Relaxed structures from a DFT study of an adlayer of CN on Co/Si-terminated CoSi(100)

They can include metastable forms and reference structures, such as a clean host or a free molecule. Learned potentials proposed many of the starting structures, and made any amorphous part.

A slab (C8Co48N8Si48), relaxed in rev-vdW-DF2 with the first 48 atoms held:
112
Lattice="12.4992 0 0 -3.1248 9.3744 0 0 0 25" pbc="T T F"
Co 0 2.219 6
Co 6.25 2.219 6
Co 3.125 5.344 6
Co 9.374 5.344 6
Co 0 8.469 6
Co 6.25 8.469 6
Si 0.983 0 6.055
Si 7.232 0 6.055
Si 4.107 3.125 6.055
Si 10.357 3.125 6.055
Si 0.983 6.25 6.055
Si 7.232 6.25 6.055
Si 4.687 0.58 6.874
Si 10.937 0.58 6.874
Co 2.468 1.562 6.929
Co 8.718 1.562 6.929
Si 1.562 3.704 6.874
Si 7.812 3.704 6.874
Co -0.657 4.687 6.929
Co 5.593 4.687 6.929
Si -1.562 6.829 6.874
Si 4.687 6.829 6.874
Co 2.468 7.812 6.929
Co 8.718 7.812 6.929
Co 4.687 2.468 8.21
Co 10.937 2.468 8.21
Co 1.562 5.593 8.21
Co 7.812 5.593 8.21
Co -1.562 8.718 8.21
Co 4.687 8.718 8.21
Si 0.58 1.562 8.264
Si 6.829 1.562 8.264
Si 3.704 4.687 8.264
Si 9.954 4.687 8.264
Si 0.58 7.812 8.264
Si 6.829 7.812 8.264
Co 5.344 0 9.139
Co 11.594 0 9.139
Si 3.125 0.983 9.084
Si 9.374 0.983 9.084
Co 2.219 3.125 9.139
Co 8.469 3.125 9.139
Si 0 4.107 9.084
Si 6.25 4.107 9.084
Co -0.906 6.25 9.139
Co 5.344 6.25 9.139
Si 3.125 7.232 9.084
Si 9.374 7.232 9.084
Co 0.015 2.213 10.414
Co 6.265 2.213 10.414
Co 3.116 5.333 10.428
Co 9.366 5.333 10.427
Co 0.015 8.488 10.407
Co 6.265 8.488 10.407
Si 4.11 3.103 10.488
Si 10.359 3.103 10.488
Si 0.979 6.267 10.485
Si 7.228 6.267 10.485
Si -2.137 9.371 10.515
Si 4.113 9.371 10.515
Si 4.714 0.55 11.285
Si 10.963 0.55 11.285
Si 1.566 3.675 11.284
Si 7.816 3.675 11.284
Co -0.618 4.66 11.318
Co 5.632 4.66 11.317
Si -1.6 6.825 11.312
Si 4.65 6.824 11.312
Co 2.471 7.796 11.316
Co 8.721 7.796 11.316
Co 2.456 1.569 11.443
Co 8.705 1.57 11.443
Co 4.682 2.42 12.592
Co 10.93 2.42 12.593
Si 3.775 4.66 12.648
Si 10.025 4.661 12.648
Co 1.499 5.5 12.595
Co 7.748 5.5 12.594
Co -1.492 8.699 12.606
Co 4.757 8.699 12.605
Si 0.582 1.544 12.82
Si 6.833 1.544 12.822
Si 0.639 7.749 12.81
Si 6.889 7.748 12.81
Co -0.95 6.22 13.466
Co 5.3 6.22 13.465
Co 2.297 9.267 13.468
Co 8.547 9.266 13.469
Si 3.306 0.712 13.578
Si 9.556 0.712 13.578
Si -0.071 3.907 13.59
Si 6.179 3.907 13.59
Co 2.169 3.276 13.674
Co 8.418 3.278 13.674
Si 3.551 7.402 14.226
Si 9.801 7.403 14.229
C 2.301 4.895 14.424
C 8.551 4.898 14.424
N 2.339 6.083 14.702
N 8.591 6.084 14.707
C 2.42 2.043 14.972
C 8.673 2.046 14.971
C -0.782 5.246 14.974
C 5.467 5.246 14.974
C 2.745 8.969 15.208
C 8.993 8.97 15.209
N 2.761 0.977 15.415
N 9.014 0.979 15.414
N -0.528 4.184 15.496
N 5.722 4.184 15.497
N 3.394 8.315 15.985
N 9.645 8.319 15.987

A slab (C8Co48N8Si48), relaxed in rev-vdW-DF2 with the first 48 atoms held:
112
Lattice="12.4992 0 0 -3.1248 9.3744 0 0 0 25" pbc="T T F"
Co 0 2.219 6
Co 6.25 2.219 6
Co 3.125 5.344 6
Co 9.374 5.344 6
Co 0 8.469 6
Co 6.25 8.469 6
Si 0.983 0 6.055
Si 7.232 0 6.055
Si 4.107 3.125 6.055
Si 10.357 3.125 6.055
Si 0.983 6.25 6.055
Si 7.232 6.25 6.055
Si 4.687 0.58 6.874
Si 10.937 0.58 6.874
Co 2.468 1.562 6.929
Co 8.718 1.562 6.929
Si 1.562 3.704 6.874
Si 7.812 3.704 6.874
Co -0.657 4.687 6.929
Co 5.593 4.687 6.929
Si -1.562 6.829 6.874
Si 4.687 6.829 6.874
Co 2.468 7.812 6.929
Co 8.718 7.812 6.929
Co 4.687 2.468 8.21
Co 10.937 2.468 8.21
Co 1.562 5.593 8.21
Co 7.812 5.593 8.21
Co -1.562 8.718 8.21
Co 4.687 8.718 8.21
Si 0.58 1.562 8.264
Si 6.829 1.562 8.264
Si 3.704 4.687 8.264
Si 9.954 4.687 8.264
Si 0.58 7.812 8.264
Si 6.829 7.812 8.264
Co 5.344 0 9.139
Co 11.594 0 9.139
Si 3.125 0.983 9.084
Si 9.374 0.983 9.084
Co 2.219 3.125 9.139
Co 8.469 3.125 9.139
Si 0 4.107 9.084
Si 6.25 4.107 9.084
Co -0.906 6.25 9.139
Co 5.344 6.25 9.139
Si 3.125 7.232 9.084
Si 9.374 7.232 9.084
Co 0.009 2.244 10.411
Co 6.261 2.212 10.412
Co 3.125 5.353 10.419
Co 9.39 5.351 10.41
Co 0.001 8.466 10.411
Co 6.253 8.479 10.407
Si 0.976 0.002 10.498
Si 4.109 3.112 10.519
Si 10.358 3.135 10.496
Si 0.97 6.245 10.487
Si 7.24 6.24 10.502
Si 4.104 9.368 10.498
Si 4.67 0.533 11.298
Si 10.959 0.583 11.29
Co 8.745 1.536 11.322
Co 2.457 1.554 11.344
Si 1.567 3.668 11.339
Si 7.807 3.665 11.282
Co -0.634 4.681 11.334
Si 4.718 6.805 11.317
Co 2.489 7.774 11.317
Co 8.715 7.809 11.303
Co 5.579 4.647 11.399
Si -1.627 6.795 11.357
Co 4.767 2.343 12.614
Co 10.967 2.457 12.591
Co 7.928 5.508 12.566
Co 1.572 5.556 12.597
Co -1.539 8.699 12.605
Co 4.704 8.667 12.607
Si 3.698 4.819 12.725
Si 6.854 7.956 12.713
Si 6.901 1.438 12.826
Si 0.611 1.593 12.817
Si 0.585 7.755 12.764
Si 10.022 4.625 12.857
Co 8.456 3.001 13.432
Co 2.244 9.218 13.431
Co -0.861 6.151 13.489
Co 8.561 9.325 13.466
Si 3.057 0.804 13.598
Si 6.409 3.968 13.589
Si -0.084 4.075 13.64
Co 5.54 6.171 13.649
Si 9.349 0.968 13.681
Co 2.344 3.044 13.664
Si 3.039 7.184 13.655
Si 9.702 7.553 14.212
C 7.196 6.299 14.304
C 3.978 3.159 14.37
N 8.405 6.327 14.526
N 5.176 3.13 14.645
C 4.467 0.114 14.961
C 10.768 0.207 14.982
C 1.205 3.244 15.044
C 4.4 6.375 15.029
C 8.154 3.348 15.219
C -1.251 6.661 15.177
N 3.421 0.44 15.479
N 9.726 0.493 15.529
N 3.352 6.685 15.534
N 0.174 3.572 15.567
N -1.921 7.33 15.927
N 7.904 3.646 16.328

A slab (C8Co48N8Si48), relaxed in rev-vdW-DF2 with the first 48 atoms held:
112
Lattice="12.4992 0 0 -3.1248 9.3744 0 0 0 25" pbc="T T F"
Co 0 2.219 6
Co 6.25 2.219 6
Co 3.125 5.344 6
Co 9.374 5.344 6
Co 0 8.469 6
Co 6.25 8.469 6
Si 0.983 0 6.055
Si 7.232 0 6.055
Si 4.107 3.125 6.055
Si 10.357 3.125 6.055
Si 0.983 6.25 6.055
Si 7.232 6.25 6.055
Si 4.687 0.58 6.874
Si 10.937 0.58 6.874
Co 2.468 1.562 6.929
Co 8.718 1.562 6.929
Si 1.562 3.704 6.874
Si 7.812 3.704 6.874
Co -0.657 4.687 6.929
Co 5.593 4.687 6.929
Si -1.562 6.829 6.874
Si 4.687 6.829 6.874
Co 2.468 7.812 6.929
Co 8.718 7.812 6.929
Co 4.687 2.468 8.21
Co 10.937 2.468 8.21
Co 1.562 5.593 8.21
Co 7.812 5.593 8.21
Co -1.562 8.718 8.21
Co 4.687 8.718 8.21
Si 0.58 1.562 8.264
Si 6.829 1.562 8.264
Si 3.704 4.687 8.264
Si 9.954 4.687 8.264
Si 0.58 7.812 8.264
Si 6.829 7.812 8.264
Co 5.344 0 9.139
Co 11.594 0 9.139
Si 3.125 0.983 9.084
Si 9.374 0.983 9.084
Co 2.219 3.125 9.139
Co 8.469 3.125 9.139
Si 0 4.107 9.084
Si 6.25 4.107 9.084
Co -0.906 6.25 9.139
Co 5.344 6.25 9.139
Si 3.125 7.232 9.084
Si 9.374 7.232 9.084
Co 0.019 2.196 10.399
Co 6.279 2.231 10.41
Co 3.119 5.357 10.415
Co 9.379 5.359 10.432
Co 0.003 8.467 10.419
Co 6.264 8.493 10.411
Si 4.105 3.133 10.472
Si 10.363 3.116 10.496
Si 0.981 6.245 10.538
Si 7.215 6.278 10.475
Si -2.145 9.338 10.5
Si 4.117 9.37 10.521
Si 4.728 0.6 11.251
Si 10.96 0.552 11.292
Co 2.5 1.501 11.323
Si 1.582 3.645 11.272
Si 7.82 3.67 11.287
Co -0.617 4.658 11.345
Co 5.577 4.671 11.318
Si 4.641 6.814 11.342
Co 2.467 7.823 11.317
Co 8.713 7.794 11.338
Co 8.716 1.56 11.444
Si -1.588 6.794 11.391
Co 7.784 5.488 12.521
Co 10.951 2.424 12.581
Co 4.721 2.471 12.551
Co 1.578 5.437 12.643
Co -1.529 8.682 12.623
Co 4.762 8.695 12.618
Si 10.07 4.736 12.69
Si 0.622 8.011 12.735
Si 0.611 1.468 12.755
Si 6.873 1.617 12.828
Si 3.723 4.66 12.77
Si 6.91 7.719 12.865
Co 5.438 0.018 13.448
Co 2.249 2.982 13.425
Co 5.302 6.207 13.509
Co 8.55 9.26 13.49
Si 9.563 0.714 13.592
Si 3.313 0.902 13.643
Si 0.123 3.752 13.561
Si 6.215 3.954 13.58
Co 8.456 3.393 13.658
Co -0.802 6.351 13.705
C 0.95 6.561 14.176
Si 3.554 7.416 14.219
C 8.563 5.12 14.334
N 2.131 6.28 14.48
Si 9.855 7.482 14.459
C 2.488 2.149 15.035
C 8.759 2.184 14.96
C -0.838 5.082 14.983
C 5.473 5.214 15.013
N 8.835 6.1 15.021
C 2.773 9.038 15.164
C 8.995 9.116 15.242
N 9.052 1.089 15.378
N -0.51 3.987 15.365
N 5.753 4.15 15.513
N 2.864 1.129 15.566
N 3.374 8.318 15.929
N -2.82 8.567 16.073

A slab (C10Co48N10Si48), relaxed in rev-vdW-DF2 with the first 48 atoms held:
116
Lattice="12.4992 0 0 -3.1248 9.3744 0 0 0 25" pbc="T T F"
Co 0 2.219 6
Co 6.25 2.219 6
Co 3.125 5.344 6
Co 9.374 5.344 6
Co 0 8.469 6
Co 6.25 8.469 6
Si 0.983 0 6.055
Si 7.232 0 6.055
Si 4.107 3.125 6.055
Si 10.357 3.125 6.055
Si 0.983 6.25 6.055
Si 7.232 6.25 6.055
Si 4.687 0.58 6.874
Si 10.937 0.58 6.874
Co 2.468 1.562 6.929
Co 8.718 1.562 6.929
Si 1.562 3.704 6.874
Si 7.812 3.704 6.874
Co -0.657 4.687 6.929
Co 5.593 4.687 6.929
Si -1.562 6.829 6.874
Si 4.687 6.829 6.874
Co 2.468 7.812 6.929
Co 8.718 7.812 6.929
Co 4.687 2.468 8.21
Co 10.937 2.468 8.21
Co 1.562 5.593 8.21
Co 7.812 5.593 8.21
Co -1.562 8.718 8.21
Co 4.687 8.718 8.21
Si 0.58 1.562 8.264
Si 6.829 1.562 8.264
Si 3.704 4.687 8.264
Si 9.954 4.687 8.264
Si 0.58 7.812 8.264
Si 6.829 7.812 8.264
Co 5.344 0 9.139
Co 11.594 0 9.139
Si 3.125 0.983 9.084
Si 9.374 0.983 9.084
Co 2.219 3.125 9.139
Co 8.469 3.125 9.139
Si 0 4.107 9.084
Si 6.25 4.107 9.084
Co -0.906 6.25 9.139
Co 5.344 6.25 9.139
Si 3.125 7.232 9.084
Si 9.374 7.232 9.084
Co -0.001 2.219 10.406
Co 6.253 2.21 10.405
Co 3.125 5.337 10.427
Co 9.381 5.369 10.405
Co -0.004 8.477 10.411
Co 6.266 8.483 10.411
Si 0.97 0.005 10.49
Si 4.106 3.101 10.516
Si 10.349 3.144 10.489
Si 0.972 6.237 10.518
Si 7.238 6.265 10.489
Si 4.118 9.353 10.502
Si 4.701 0.522 11.302
Si 10.926 0.587 11.319
Co 2.466 1.548 11.336
Co 8.739 1.561 11.296
Si 1.542 3.651 11.325
Si 7.82 3.706 11.256
Co -0.641 4.67 11.286
Si 4.707 6.784 11.3
Co 8.736 7.824 11.29
Co 5.592 4.638 11.395
Si -1.615 6.797 11.351
Co 2.471 7.751 11.391
Co 4.743 2.301 12.628
Co 10.941 2.479 12.596
Co 1.588 5.451 12.648
Co 7.903 5.553 12.554
Co 4.786 8.601 12.581
Co -1.541 8.716 12.603
Si 6.904 1.609 12.656
Si 3.734 4.749 12.697
Si 0.574 7.901 12.673
Si 6.932 7.954 12.726
Si 0.59 1.592 12.765
Si 10.009 4.765 12.833
Co 8.483 3.103 13.421
Co -0.832 6.274 13.481
Co 8.614 9.309 13.473
Si 2.954 0.845 13.631
Si 6.409 4.014 13.631
Si -0.232 4.065 13.602
Co 5.471 6.188 13.629
Co 2.436 9.221 13.642
Co 2.36 3.021 13.655
Si 3.215 7.063 13.741
C 7.207 0.086 14.293
Si 9.667 1.409 14.258
C 7.166 6.328 14.275
Si 9.841 7.477 14.349
C 3.984 3.161 14.386
N 8.421 0.102 14.507
C 0.658 6.303 14.48
N 8.368 6.372 14.53
N 5.184 3.115 14.652
N 1.873 6.231 14.685
C 4.391 0.074 14.979
C 1.159 3.248 14.961
C 11.259 0.457 15.112
C 8.15 3.396 15.215
C 4.684 6.555 15.268
N 0.109 3.582 15.445
N 3.342 0.414 15.466
N 10.584 1.12 15.87
C -2.285 7.752 16.138
N 7.884 3.622 16.339
N 4.249 6.884 16.312
N -2.014 7.966 17.251

A slab (C10Co48N10Si48), relaxed in rev-vdW-DF2 with the first 48 atoms held:
116
Lattice="12.4992 0 0 -3.1248 9.3744 0 0 0 25" pbc="T T F"
Co 0 2.219 6
Co 6.25 2.219 6
Co 3.125 5.344 6
Co 9.374 5.344 6
Co 0 8.469 6
Co 6.25 8.469 6
Si 0.983 0 6.055
Si 7.232 0 6.055
Si 4.107 3.125 6.055
Si 10.357 3.125 6.055
Si 0.983 6.25 6.055
Si 7.232 6.25 6.055
Si 4.687 0.58 6.874
Si 10.937 0.58 6.874
Co 2.468 1.562 6.929
Co 8.718 1.562 6.929
Si 1.562 3.704 6.874
Si 7.812 3.704 6.874
Co -0.657 4.687 6.929
Co 5.593 4.687 6.929
Si -1.562 6.829 6.874
Si 4.687 6.829 6.874
Co 2.468 7.812 6.929
Co 8.718 7.812 6.929
Co 4.687 2.468 8.21
Co 10.937 2.468 8.21
Co 1.562 5.593 8.21
Co 7.812 5.593 8.21
Co -1.562 8.718 8.21
Co 4.687 8.718 8.21
Si 0.58 1.562 8.264
Si 6.829 1.562 8.264
Si 3.704 4.687 8.264
Si 9.954 4.687 8.264
Si 0.58 7.812 8.264
Si 6.829 7.812 8.264
Co 5.344 0 9.139
Co 11.594 0 9.139
Si 3.125 0.983 9.084
Si 9.374 0.983 9.084
Co 2.219 3.125 9.139
Co 8.469 3.125 9.139
Si 0 4.107 9.084
Si 6.25 4.107 9.084
Co -0.906 6.25 9.139
Co 5.344 6.25 9.139
Si 3.125 7.232 9.084
Si 9.374 7.232 9.084
Co 0.008 2.228 10.409
Co 6.251 2.221 10.394
Co 3.127 5.327 10.414
Co 9.396 5.369 10.405
Co -0.016 8.463 10.422
Co 6.261 8.489 10.413
Si 0.969 -0.001 10.502
Si 4.103 3.11 10.51
Si 10.36 3.143 10.492
Si 0.97 6.226 10.509
Si 7.244 6.266 10.487
Si 4.11 9.363 10.491
Si 7.824 3.7 11.246
Si 4.702 0.542 11.273
Si 10.941 0.607 11.302
Co 8.749 1.562 11.296
Si 1.553 3.626 11.327
Co -0.658 4.692 11.339
Si 4.697 6.799 11.285
Co 8.705 7.833 11.32
Co 2.475 1.518 11.362
Co 5.609 4.656 11.379
Si -1.622 6.794 11.375
Co 2.464 7.722 11.373
Co 7.939 5.53 12.54
Si 6.893 1.609 12.635
Co 4.753 2.369 12.611
Co 10.963 2.474 12.605
Co 1.596 5.434 12.617
Co 4.764 8.649 12.57
Co -1.583 8.668 12.621
Si 3.739 4.744 12.684
Si 0.555 7.955 12.706
Si 6.889 8.012 12.729
Si 0.646 1.558 12.813
Si 10.027 4.682 12.833
Co 8.472 3.082 13.418
Co 2.387 9.325 13.389
Co 11.631 0.037 13.521
Co 2.369 3.02 13.646
Si -0.134 3.983 13.597
Si 6.408 4.016 13.613
Co 5.397 6.218 13.576
Si 3.255 7.172 13.637
Si 3.225 0.762 13.706
Co -0.839 6.206 13.68
Si 9.534 1.309 14.2
C 7.084 6.302 14.169
Si 9.526 7.608 14.21
C 0.825 6.346 14.289
C 6.991 0.043 14.423
C 3.989 3.166 14.389
N 8.233 0.086 14.534
N 8.29 6.325 14.461
N 2.006 6.293 14.622
N 5.185 3.176 14.672
C 1.215 3.255 14.999
C 11.136 0.544 15.168
C 8.132 3.438 15.199
C 4.727 6.522 15.28
C -1.556 6.645 15.28
C 3.018 0.489 15.522
N 0.175 3.598 15.5
N 10.407 1.142 15.922
N -2.23 7.303 16.019
N 7.874 3.725 16.311
N 4.387 6.755 16.379
N 2.906 0.309 16.67

A slab (C10Co48N10Si48), relaxed in rev-vdW-DF2 with the first 48 atoms held:
116
Lattice="12.4992 0 0 -3.1248 9.3744 0 0 0 25" pbc="T T F"
Co 0 2.219 6
Co 6.25 2.219 6
Co 3.125 5.344 6
Co 9.374 5.344 6
Co 0 8.469 6
Co 6.25 8.469 6
Si 0.983 0 6.055
Si 7.232 0 6.055
Si 4.107 3.125 6.055
Si 10.357 3.125 6.055
Si 0.983 6.25 6.055
Si 7.232 6.25 6.055
Si 4.687 0.58 6.874
Si 10.937 0.58 6.874
Co 2.468 1.562 6.929
Co 8.718 1.562 6.929
Si 1.562 3.704 6.874
Si 7.812 3.704 6.874
Co -0.657 4.687 6.929
Co 5.593 4.687 6.929
Si -1.562 6.829 6.874
Si 4.687 6.829 6.874
Co 2.468 7.812 6.929
Co 8.718 7.812 6.929
Co 4.687 2.468 8.21
Co 10.937 2.468 8.21
Co 1.562 5.593 8.21
Co 7.812 5.593 8.21
Co -1.562 8.718 8.21
Co 4.687 8.718 8.21
Si 0.58 1.562 8.264
Si 6.829 1.562 8.264
Si 3.704 4.687 8.264
Si 9.954 4.687 8.264
Si 0.58 7.812 8.264
Si 6.829 7.812 8.264
Co 5.344 0 9.139
Co 11.594 0 9.139
Si 3.125 0.983 9.084
Si 9.374 0.983 9.084
Co 2.219 3.125 9.139
Co 8.469 3.125 9.139
Si 0 4.107 9.084
Si 6.25 4.107 9.084
Co -0.906 6.25 9.139
Co 5.344 6.25 9.139
Si 3.125 7.232 9.084
Si 9.374 7.232 9.084
Co -0.009 2.227 10.412
Co 6.244 2.214 10.402
Co 3.128 5.335 10.42
Co 9.385 5.363 10.413
Co 0.004 8.471 10.411
Co 6.265 8.475 10.421
Si 0.97 0.009 10.475
Si 4.102 3.103 10.511
Si 10.35 3.131 10.5
Si 0.979 6.232 10.502
Si 7.239 6.27 10.491
Si 4.118 9.361 10.491
Si 7.815 3.714 11.248
Si 4.7 0.533 11.296
Si 10.92 0.586 11.314
Co 2.46 1.552 11.336
Co 8.735 1.568 11.291
Si 1.536 3.646 11.306
Si -1.581 6.804 11.316
Si 4.691 6.806 11.287
Co -0.667 4.693 11.35
Co 5.598 4.656 11.39
Co 2.452 7.748 11.399
Co 8.752 7.801 11.351
Si 6.891 1.606 12.641
Co 4.726 2.312 12.63
Co 10.922 2.444 12.641
Co 1.577 5.428 12.625
Co 7.925 5.573 12.572
Co 4.755 8.634 12.581
Co -1.528 8.704 12.566
Si 3.721 4.74 12.678
Si 0.571 7.916 12.687
Si 6.879 7.981 12.741
Si 0.587 1.577 12.771
Si 9.999 4.697 12.789
Co 8.444 3.122 13.416
Co 8.588 9.303 13.454
Si 2.94 0.85 13.632
Si -0.197 4 13.609
Si 6.358 3.999 13.553
Co 5.373 6.207 13.599
Co 2.416 9.246 13.649
Co 2.341 3.023 13.667
Co -0.911 6.253 13.652
Si 3.221 7.105 13.685
Si 9.486 7.309 13.805
C 7.183 0.115 14.314
C 7.031 6.24 14.275
C 0.751 6.264 14.309
Si 9.605 1.504 14.39
C 3.97 3.178 14.389
N 8.388 0.159 14.555
N 1.935 6.213 14.635
N 8.22 6.269 14.607
N 5.168 3.144 14.668
C 4.364 0.077 14.986
C 1.173 3.259 15.004
C 11.265 0.443 15.093
C 8.338 3.151 15.272
C 4.663 6.591 15.269
C -1.596 6.764 15.299
N 3.308 0.4 15.47
N 0.129 3.6 15.498
N 10.61 1.096 15.879
N 4.3 6.894 16.345
N -1.987 7.218 16.314
N 8.202 3.175 16.442

A slab (C12Co48N12Si48), relaxed in rev-vdW-DF2 with the first 48 atoms held:
120
Lattice="12.4992 0 0 -3.1248 9.3744 0 0 0 25" pbc="T T F"
Co 0 2.219 6
Co 6.25 2.219 6
Co 3.125 5.344 6
Co 9.374 5.344 6
Co 0 8.469 6
Co 6.25 8.469 6
Si 0.983 0 6.055
Si 7.232 0 6.055
Si 4.107 3.125 6.055
Si 10.357 3.125 6.055
Si 0.983 6.25 6.055
Si 7.232 6.25 6.055
Si 4.687 0.58 6.874
Si 10.937 0.58 6.874
Co 2.468 1.562 6.929
Co 8.718 1.562 6.929
Si 1.562 3.704 6.874
Si 7.812 3.704 6.874
Co -0.657 4.687 6.929
Co 5.593 4.687 6.929
Si -1.562 6.829 6.874
Si 4.687 6.829 6.874
Co 2.468 7.812 6.929
Co 8.718 7.812 6.929
Co 4.687 2.468 8.21
Co 10.937 2.468 8.21
Co 1.562 5.593 8.21
Co 7.812 5.593 8.21
Co -1.562 8.718 8.21
Co 4.687 8.718 8.21
Si 0.58 1.562 8.264
Si 6.829 1.562 8.264
Si 3.704 4.687 8.264
Si 9.954 4.687 8.264
Si 0.58 7.812 8.264
Si 6.829 7.812 8.264
Co 5.344 0 9.139
Co 11.594 0 9.139
Si 3.125 0.983 9.084
Si 9.374 0.983 9.084
Co 2.219 3.125 9.139
Co 8.469 3.125 9.139
Si 0 4.107 9.084
Si 6.25 4.107 9.084
Co -0.906 6.25 9.139
Co 5.344 6.25 9.139
Si 3.125 7.232 9.084
Si 9.374 7.232 9.084
Co 0.014 2.214 10.396
Co 6.276 2.213 10.424
Co 3.161 5.355 10.391
Co 9.361 5.379 10.436
Co 0.009 8.491 10.403
Co 6.233 8.457 10.422
Si 4.116 3.127 10.473
Si 10.355 3.148 10.516
Si 0.988 6.255 10.494
Si 7.209 6.259 10.5
Si 4.108 9.336 10.521
Si -2.147 9.371 10.48
Si 1.547 3.683 11.249
Si 10.943 0.549 11.267
Si 4.716 0.579 11.265
Co 2.511 1.538 11.297
Si 7.817 3.671 11.325
Co 5.608 4.632 11.333
Si -1.554 6.833 11.343
Co 2.434 7.84 11.333
Co 8.752 1.522 11.365
Co -0.67 4.661 11.37
Si 4.625 6.742 11.424
Co 8.73 7.814 11.352
Co 1.758 5.526 12.504
Co -1.547 8.723 12.55
Co 4.721 2.372 12.573
Co 11.035 2.366 12.569
Co 7.803 5.554 12.589
Si 0.647 1.48 12.738
Si 6.944 1.571 12.715
Si 6.866 7.857 12.713
Si 0.593 8.065 12.74
Co 4.661 8.59 12.69
Si 3.816 4.566 12.82
Si 9.953 5.045 12.808
Co 2.203 3.029 13.35
Co 11.615 0.005 13.526
Co -0.594 6.186 13.548
Si 9.378 0.762 13.641
Co 8.557 3.152 13.585
Si 0.183 4.005 13.617
Co 5.614 5.857 13.588
Co 5.33 0.201 13.715
Si 2.99 0.922 13.716
Si 6.369 3.803 13.939
C 10.222 3.156 14.214
C 1.061 6.348 14.161
C 7.293 6.261 14.322
N 2.276 6.379 14.367
C 5.291 1.821 14.517
Si 3.452 7.737 14.483
N 11.399 3.163 14.597
C -1.508 6.625 14.958
C 1.818 3.509 15.092
C 4.917 6.329 15.147
N 5.474 2.797 15.228
C 11.646 0.428 15.267
C 8.084 3.622 15.319
Si 8.96 7.952 15.33
C 8.785 0.609 15.39
N 7.718 6.774 15.356
C 2.542 0.61 15.481
C 2.118 8.895 15.47
N 4.37 7.04 15.94
N -2.133 7.104 15.866
N 1.48 3.915 16.146
N 11.734 0.049 16.42
N 7.924 3.993 16.423
N 8.368 0.509 16.476
N 2.197 0.436 16.581
N 1.976 8.604 16.603

A slab (C12Co48N12Si48), relaxed in rev-vdW-DF2 with the first 48 atoms held:
120
Lattice="12.4992 0 0 -3.1248 9.3744 0 0 0 25" pbc="T T F"
Co 0 2.219 6
Co 6.25 2.219 6
Co 3.125 5.344 6
Co 9.374 5.344 6
Co 0 8.469 6
Co 6.25 8.469 6
Si 0.983 0 6.055
Si 7.232 0 6.055
Si 4.107 3.125 6.055
Si 10.357 3.125 6.055
Si 0.983 6.25 6.055
Si 7.232 6.25 6.055
Si 4.687 0.58 6.874
Si 10.937 0.58 6.874
Co 2.468 1.562 6.929
Co 8.718 1.562 6.929
Si 1.562 3.704 6.874
Si 7.812 3.704 6.874
Co -0.657 4.687 6.929
Co 5.593 4.687 6.929
Si -1.562 6.829 6.874
Si 4.687 6.829 6.874
Co 2.468 7.812 6.929
Co 8.718 7.812 6.929
Co 4.687 2.468 8.21
Co 10.937 2.468 8.21
Co 1.562 5.593 8.21
Co 7.812 5.593 8.21
Co -1.562 8.718 8.21
Co 4.687 8.718 8.21
Si 0.58 1.562 8.264
Si 6.829 1.562 8.264
Si 3.704 4.687 8.264
Si 9.954 4.687 8.264
Si 0.58 7.812 8.264
Si 6.829 7.812 8.264
Co 5.344 0 9.139
Co 11.594 0 9.139
Si 3.125 0.983 9.084
Si 9.374 0.983 9.084
Co 2.219 3.125 9.139
Co 8.469 3.125 9.139
Si 0 4.107 9.084
Si 6.25 4.107 9.084
Co -0.906 6.25 9.139
Co 5.344 6.25 9.139
Si 3.125 7.232 9.084
Si 9.374 7.232 9.084
Co 0.02 2.219 10.392
Co 6.268 2.214 10.425
Co 3.165 5.372 10.395
Co 9.405 5.384 10.393
Co -0.028 8.473 10.421
Co 6.217 8.46 10.432
Si 4.111 3.151 10.493
Si 10.356 3.163 10.488
Si 0.984 6.247 10.517
Si 7.224 6.245 10.527
Si -2.166 9.337 10.51
Si 4.098 9.342 10.527
Si 4.693 0.547 11.249
Si 1.576 3.684 11.249
Si 10.945 0.592 11.256
Co 2.466 1.511 11.32
Co 8.77 1.53 11.329
Si 7.782 3.692 11.333
Co -0.601 4.67 11.302
Co 5.615 4.684 11.303
Co 2.422 7.817 11.343
Co 8.685 7.815 11.313
Si -1.626 6.756 11.438
Si 4.615 6.753 11.47
Co 4.677 2.302 12.549
Co 10.998 2.477 12.535
Co 1.824 5.482 12.536
Co 8.098 5.535 12.544
Si 0.605 1.58 12.748
Si 6.957 1.603 12.722
Si 0.578 8.043 12.75
Si 6.808 8.015 12.749
Co -1.598 8.643 12.654
Co 4.635 8.641 12.693
Si 3.954 4.557 12.931
Si 10.189 4.657 12.893
Co 2.293 3.039 13.33
Co 11.602 0.064 13.445
Co 8.625 3.058 13.415
Co -0.556 6.119 13.58
Co 5.31 0.196 13.667
Si 2.998 0.893 13.719
Si 0.15 3.845 13.716
Co 5.751 5.866 13.732
Si 9.499 0.977 13.763
C 1.119 6.356 14.125
C 7.394 6.449 14.098
C 5.345 1.946 14.33
N 2.315 6.417 14.398
N 8.583 6.484 14.439
Si 3.424 7.828 14.53
Si 9.694 7.881 14.513
Si 6.705 4.011 14.572
C 2.673 3.651 15.025
C 8.542 3.573 15.149
N 5.694 2.717 15.223
C 4.993 6.428 15.222
C -1.238 6.569 15.159
C 8.458 9.31 15.303
C -0.425 3.511 15.445
C 2.039 8.976 15.444
C 8.79 0.68 15.452
C 2.488 0.765 15.488
N -1.842 7.24 15.949
N 4.39 7.18 15.932
N 7.945 4.137 16.035
N 3.004 4.09 16.065
N 8.217 0.622 16.468
N -0.949 3.289 16.465
N 8.415 9.111 16.469
N 2.058 0.723 16.572
N 1.877 8.651 16.566
